Relaxed structures: Si/Si0.96875Sn0.03125 on Si0.75Ge0.25(001)

Each layer is strained to the substrate's lattice, and an alloy is one quasirandom cell.

A superlattice of the two layers (Si95Sn), relaxed in r2SCAN:
96
Lattice="7.7584 0 0 0 7.7584 0 0 0 32.5162" pbc="T T T"
Si 3.881 0 0.651
Si 7.757 0 0.651
Si 3.885 3.879 0.662
Si 7.753 3.879 0.662
Si 1.94 0 2.002
Si 5.819 0 2.005
Si 1.94 3.879 2.006
Si 5.819 3.879 2.015
Si 1.94 1.939 3.355
Si 5.819 1.938 3.359
Si 1.94 5.82 3.355
Si 5.819 5.821 3.359
Si 0.001 1.939 4.707
Si 3.879 1.939 4.707
Si 0.001 5.82 4.707
Si 3.879 5.82 4.707
Si 0 0 6.057
Si 3.879 0 6.057
Si 0 3.879 6.056
Si 3.879 3.879 6.056
Si 1.94 0 7.406
Si 5.819 0 7.407
Si 1.94 3.879 7.406
Si 5.819 3.879 7.407
Si 1.94 1.939 8.756
Si 5.819 1.939 8.757
Si 1.94 5.819 8.756
Si 5.819 5.819 8.757
Si 0.001 1.939 10.107
Si 3.878 1.939 10.107
Si 0.001 5.82 10.107
Si 3.878 5.82 10.107
Si 0.001 0 11.459
Si 3.878 0 11.459
Si 0.002 3.879 11.454
Si 3.877 3.879 11.454
Si 1.94 0 12.812
Si 5.819 0 12.807
Si 1.94 3.879 12.808
Si 5.819 3.879 12.798
Si 1.94 1.941 14.162
Si 5.819 1.945 14.151
Si 1.94 5.817 14.162
Si 5.819 5.813 14.151
Si 3.885 1.945 15.507
Si 7.753 1.945 15.507
Si 3.885 5.814 15.507
Si 7.753 5.814 15.507
Si 3.893 0 16.845
Si 7.745 0 16.845
Si 3.881 3.879 16.868
Si 7.756 3.879 16.868
Si 1.94 0 18.161
Si 5.819 0 18.22
Si 1.94 3.879 18.219
Si 5.819 3.879 18.227
Si 1.94 1.907 19.533
Si 1.94 5.851 19.533
Si 5.819 1.938 19.58
Si 5.819 5.82 19.58
Si 0.023 1.916 20.907
Si 3.856 1.916 20.907
Si 0.023 5.843 20.907
Si 3.856 5.843 20.907
Si 0.118 3.879 22.197
Si 3.761 3.879 22.197
Si 0.003 0 22.306
Si 3.876 0 22.306
Si 1.94 0 23.665
Si 5.819 0 23.672
Si 1.94 3.879 23.657
Sn 5.819 3.879 23.665
Si 1.94 1.936 25.023
Si 1.94 5.822 25.023
Si 5.819 1.822 25.132
Si 5.819 5.937 25.132
Si 0.024 1.916 26.422
Si 3.855 1.916 26.422
Si 0.024 5.842 26.422
Si 3.855 5.842 26.422
Si 0.002 3.879 27.749
Si 3.877 3.879 27.749
Si 0.032 0 27.797
Si 3.847 0 27.797
Si 5.819 0 29.111
Si 1.94 3.879 29.109
Si 5.819 3.879 29.103
Si 1.94 0 29.168
Si 5.819 1.942 30.462
Si 1.94 1.953 30.484
Si 1.94 5.805 30.484
Si 5.819 5.817 30.462
Si 3.884 1.945 31.823
Si 7.753 1.945 31.823
Si 3.884 5.813 31.823
Si 7.753 5.813 31.823
